Relaxed structures from a DFT study of these cases:
- an inhibitor layer of butanethiol (bound by BuSH + NH2* → C4H9S* + NH3) on aminated monoclinic HfO2(001), with 3.8 bridging NH2 and 3.8 bridging OH per nm²
- a full inhibitor layer of butanethiol (bound by BuSH + NH2* → C4H9S* + NH3) on aminated monoclinic HfO2(001), with 3.8 bridging NH2 and 3.8 bridging OH per nm²

They can include metastable forms and reference structures, such as a clean host or a free molecule. Learned potentials proposed many of the starting structures, and made any amorphous part.

A slab (H24Hf32N8O64), relaxed in r2SCAN+rVV10 with the first 40 atoms held:
128
Lattice="10.179 0 0 0 10.3684 0 0 0 32.5" pbc="T T F"
H 9.373 1.047 6
H 4.284 1.05 6.001
H 4.287 6.232 6
H 9.374 6.232 6.001
H 3.098 2.048 6.49
H 8.188 2.046 6.488
H 3.101 7.231 6.486
H 8.187 7.23 6.488
N 3.767 1.36 6.815
N 8.857 1.359 6.814
N 3.769 6.543 6.813
N 8.856 6.543 6.815
O 4.429 3.962 7.258
O 9.518 3.962 7.258
O 4.428 9.146 7.258
O 9.518 9.146 7.258
H 0.518 0.019 7.366
H 5.608 0.019 7.366
H 0.519 5.203 7.366
H 5.607 5.203 7.37
O 1.145 0.739 7.639
O 6.234 0.739 7.64
O 1.146 5.925 7.638
O 6.234 5.923 7.642
Hf 2.993 4.974 8.156
Hf 8.082 4.974 8.157
Hf 2.992 10.159 8.157
Hf 8.082 10.158 8.157
Hf 5.071 2.413 8.383
Hf 10.161 2.412 8.382
Hf 5.071 7.597 8.383
Hf 10.16 7.596 8.383
O 1.775 3.385 8.637
O 6.864 3.384 8.637
O 1.775 8.568 8.637
O 6.864 8.569 8.637
O 3.574 1.24 9.471
O 8.664 1.239 9.47
O 3.574 6.424 9.47
O 8.663 6.423 9.471
O 4.038 3.898 9.774
O 9.128 3.897 9.775
O 4.038 9.082 9.775
O 9.128 9.081 9.775
O 0.783 1.689 10.327
O 5.872 1.689 10.328
O 0.783 6.873 10.327
O 5.872 6.874 10.328
Hf 2.464 2.776 10.657
Hf 7.553 2.776 10.657
Hf 2.464 7.96 10.657
Hf 7.553 7.96 10.657
Hf 4.698 0.223 11.11
Hf 9.787 0.223 11.11
Hf 4.698 5.408 11.11
Hf 9.787 5.407 11.11
O 1.319 4.299 11.37
O 6.409 4.299 11.37
O 1.319 9.483 11.37
O 6.409 9.483 11.37
O 3.128 1.333 12.047
O 8.218 1.333 12.046
O 3.128 6.517 12.046
O 8.217 6.518 12.047
O 3.625 3.84 12.332
O 8.714 3.84 12.332
O 3.624 9.024 12.332
O 8.714 9.024 12.332
O 0.341 0.871 13.014
O 5.43 0.871 13.014
O 0.341 6.055 13.014
O 5.43 6.055 13.014
Hf 2.057 4.949 13.269
Hf 7.146 4.949 13.269
Hf 2.056 10.134 13.269
Hf 7.146 10.134 13.269
Hf 4.287 2.403 13.722
Hf 9.377 2.402 13.722
Hf 4.288 7.587 13.722
Hf 9.377 7.587 13.722
O 0.892 3.469 14.036
O 5.981 3.469 14.036
O 0.892 8.653 14.036
O 5.982 8.652 14.036
O 2.71 1.278 14.611
O 7.799 1.278 14.611
O 2.71 6.462 14.611
O 7.799 6.462 14.612
O 3.188 3.94 14.902
O 8.277 3.94 14.902
O 3.188 9.124 14.903
O 8.277 9.124 14.902
O 4.962 1.818 15.755
O 10.052 1.818 15.754
O 4.963 7.001 15.755
O 10.052 7.002 15.755
Hf 1.68 2.758 15.987
Hf 6.769 2.758 15.988
Hf 1.679 7.943 15.988
Hf 6.769 7.942 15.988
Hf 3.752 0.213 16.227
Hf 8.841 0.213 16.227
Hf 3.752 5.398 16.227
Hf 8.841 5.397 16.227
O 0.525 4.452 16.692
O 5.615 4.453 16.692
O 0.525 9.637 16.693
O 5.615 9.637 16.693
H 1.147 5.17 16.987
H 6.236 5.171 16.987
H 1.147 10.356 16.986
H 6.236 10.356 16.987
O 2.315 1.224 17.138
O 7.405 1.225 17.139
O 2.316 6.409 17.139
O 7.405 6.409 17.139
N 2.983 3.822 17.558
N 8.073 3.823 17.559
N 2.982 9.007 17.56
N 8.072 9.007 17.559
H 3.648 3.129 17.88
H 8.737 3.129 17.882
H 3.646 8.314 17.884
H 8.737 8.314 17.882
H 2.463 4.125 18.373
H 7.552 4.127 18.373
H 2.463 9.316 18.374
H 7.552 9.312 18.373

A slab (C12H45Hf32N5O64S3), relaxed in r2SCAN+rVV10 with the first 40 atoms held:
161
Lattice="10.179 0 0 0 10.3684 0 0 0 32.5" pbc="T T F"
H 9.373 1.047 6
H 4.284 1.05 6.001
H 4.287 6.232 6
H 9.374 6.232 6.001
H 3.098 2.048 6.49
H 8.188 2.046 6.488
H 3.101 7.231 6.486
H 8.187 7.23 6.488
N 3.767 1.36 6.815
N 8.857 1.359 6.814
N 3.769 6.543 6.813
N 8.856 6.543 6.815
O 4.429 3.962 7.258
O 9.518 3.962 7.258
O 4.428 9.146 7.258
O 9.518 9.146 7.258
H 0.518 0.019 7.366
H 5.608 0.019 7.366
H 0.519 5.203 7.366
H 5.607 5.203 7.37
O 1.145 0.739 7.639
O 6.234 0.739 7.64
O 1.146 5.925 7.638
O 6.234 5.923 7.642
Hf 2.993 4.974 8.156
Hf 8.082 4.974 8.157
Hf 2.992 10.159 8.157
Hf 8.082 10.158 8.157
Hf 5.071 2.413 8.383
Hf 10.161 2.412 8.382
Hf 5.071 7.597 8.383
Hf 10.16 7.596 8.383
O 1.775 3.385 8.637
O 6.864 3.384 8.637
O 1.775 8.568 8.637
O 6.864 8.569 8.637
O 3.574 1.24 9.471
O 8.664 1.239 9.47
O 3.574 6.424 9.47
O 8.663 6.423 9.471
O 4.041 3.897 9.771
O 9.126 3.895 9.78
O 4.037 9.081 9.781
O 9.128 9.081 9.78
O 0.784 1.69 10.325
O 5.87 1.693 10.331
O 0.782 6.876 10.324
O 5.872 6.879 10.326
Hf 2.465 2.777 10.653
Hf 7.551 2.777 10.661
Hf 2.46 7.963 10.659
Hf 7.551 7.965 10.66
Hf 4.701 0.222 11.113
Hf 9.79 0.226 11.111
Hf 4.703 5.407 11.104
Hf 9.785 5.41 11.108
O 1.322 4.304 11.36
O 6.416 4.304 11.371
O 1.323 9.486 11.373
O 6.417 9.492 11.371
O 3.135 1.339 12.042
O 8.224 1.341 12.047
O 3.136 6.523 12.042
O 8.22 6.526 12.044
O 3.628 3.844 12.322
O 8.713 3.854 12.356
O 3.623 9.035 12.354
O 8.716 9.038 12.352
O 0.349 0.874 13.007
O 5.435 0.863 13.018
O 5.43 6.046 13.008
O 0.348 6.061 12.999
Hf 7.145 4.948 13.287
Hf 2.057 4.951 13.26
Hf 2.055 10.132 13.284
Hf 7.149 10.135 13.288
Hf 4.29 2.402 13.7
Hf 9.379 2.397 13.719
Hf 4.291 7.577 13.715
Hf 9.38 7.582 13.711
O 6.001 3.446 14.026
O 0.901 3.465 14.015
O 0.908 8.638 14.026
O 6.003 8.627 14.01
O 2.735 1.272 14.599
O 7.812 1.276 14.609
O 2.711 6.457 14.602
O 7.819 6.459 14.6
O 3.202 3.937 14.889
O 8.274 3.936 14.979
O 3.19 9.113 14.97
O 8.283 9.121 14.969
O 4.957 1.821 15.745
O 10.073 1.795 15.703
O 4.973 6.974 15.696
O 10.07 6.974 15.702
Hf 6.753 2.738 16
Hf 1.699 2.752 15.962
Hf 1.673 7.918 15.988
Hf 6.754 7.915 15.974
Hf 3.794 0.222 16.248
Hf 8.888 0.228 16.25
Hf 3.758 5.384 16.221
Hf 8.88 5.408 16.253
O 0.552 4.443 16.64
O 0.569 9.636 16.631
O 5.656 9.643 16.611
O 5.618 4.445 16.657
H 1.168 5.155 16.969
H 6.224 5.154 17.002
H 1.169 10.338 17.004
H 6.257 10.339 16.994
O 2.31 1.218 17.105
O 7.388 1.211 17.104
O 2.292 6.383 17.111
O 7.369 6.386 17.089
N 2.985 3.813 17.551
H 3.64 3.123 17.9
H 9.907 2.306 17.994
H 4.888 7.529 18.03
H 9.957 7.509 18.038
S 8.072 3.873 18.182
S 3.009 9.05 18.179
S 8.084 9.041 18.166
H 2.444 4.117 18.353
C 9.311 2.701 18.821
C 4.192 7.826 18.818
C 9.265 7.824 18.825
H 3.602 6.948 19.092
H 8.676 6.952 19.12
H 8.758 1.868 19.261
H 0.514 4.245 19.368
H 1.655 1.97 19.512
H 0.474 9.23 19.667
H 5.582 9.199 19.709
C 0.047 3.369 19.835
H 6.534 6.891 19.781
H 1.465 6.952 19.803
C 4.972 8.343 20.012
C 10.053 8.376 19.998
C 1.123 2.422 20.357
C 0.792 7.313 20.591
C 5.874 7.251 20.577
H 9.628 3.758 20.666
H 2.622 3.946 20.748
H 4.279 8.694 20.782
H 9.363 8.743 20.763
H 0.648 1.593 20.893
H 5.26 6.394 20.879
H 0.196 6.45 20.908
C 2.112 3.132 21.273
H 7.263 8.634 21.486
H 2.16 8.737 21.468
H 2.877 2.449 21.645
C 6.695 7.743 21.761
C 1.599 7.848 21.765
H 1.606 3.572 22.136
H 7.401 6.984 22.105
H 2.308 7.108 22.141
H 6.051 8.009 22.602
H 0.942 8.133 22.591
